Relaxed structures from a DFT study of the gas-phase reaction Si(CH3)2(N(CH3)2)2 + C6H5OH → Si(CH3)2(OC6H5)(N(CH3)2) + HN(CH3)2; second reactant: a molecular model of a phenolic hydroxyl, surface modeled: an oxidised carbon mask, or a resist

They can include metastable forms and fragments. Learned potentials proposed many of the starting structures.

A free molecule (10 C, 17 H, 1 N, 1 O and 1 Si atoms, singlet), relaxed in ωB97X-D3(BJ):
30
pbc="F F F"
C 2.185 -0.231 -1.809
H 1.591 -0.988 -2.358
H 2.074 0.727 -2.337
H 3.247 -0.532 -1.879
N 1.769 -0.111 -0.426
C 1.885 -1.356 0.309
H 1.252 -2.154 -0.126
H 2.93 -1.716 0.306
H 1.579 -1.223 1.355
Si 0.846 1.23 0.112
C 1.517 2.828 -0.559
H 1.453 2.874 -1.657
H 2.57 2.967 -0.267
H 0.932 3.671 -0.161
C 0.762 1.215 1.974
H 0.277 2.141 2.321
H 1.765 1.164 2.426
H 0.167 0.37 2.352
O -0.728 1.208 -0.471
C -1.557 0.147 -0.216
C -1.468 -1.019 -0.984
H -0.728 -1.07 -1.785
C -2.324 -2.09 -0.721
H -2.25 -3 -1.325
C -3.271 -2.006 0.302
H -3.94 -2.847 0.504
C -3.36 -0.837 1.061
H -4.102 -0.759 1.861
C -2.508 0.238 0.806
H -2.567 1.16 1.391

The reactants' complex (12 C, 24 H, 2 N, 1 O and 1 Si atoms, singlet), relaxed in ωB97X-D3(BJ):
40
pbc="F F F"
C 0.966 -1.411 2.639
H 1.988 -1.153 2.298
H 0.846 -2.5 2.549
H 0.907 -1.156 3.715
N -0.05 -0.712 1.882
C 0.043 0.734 1.998
H 1.02 1.113 1.648
H -0.732 1.226 1.395
H -0.087 1.055 3.049
Si -1.142 -1.455 0.791
C -1.359 -3.255 1.254
H -0.433 -3.839 1.145
H -1.712 -3.364 2.291
H -2.115 -3.712 0.594
C -2.784 -0.572 0.788
H -2.728 0.402 0.279
H -3.56 -1.173 0.289
H -3.112 -0.401 1.826
N -0.506 -1.357 -0.857
C -1.403 -1.744 -1.943
H -1.564 -2.839 -1.991
H -0.987 -1.422 -2.913
H -2.38 -1.253 -1.825
C 0.823 -1.935 -1.034
H 0.798 -3.041 -1.084
H 1.284 -1.57 -1.968
H 1.474 -1.646 -0.196
O -0.754 1.382 -1.353
H -0.518 0.437 -1.162
C 0.341 2.183 -1.319
C 0.152 3.562 -1.481
H -0.864 3.937 -1.631
C 1.245 4.425 -1.449
H 1.084 5.499 -1.577
C 2.54 3.933 -1.254
H 3.394 4.614 -1.229
C 2.725 2.559 -1.094
H 3.73 2.156 -0.942
C 1.637 1.684 -1.126
H 1.789 0.61 -0.999
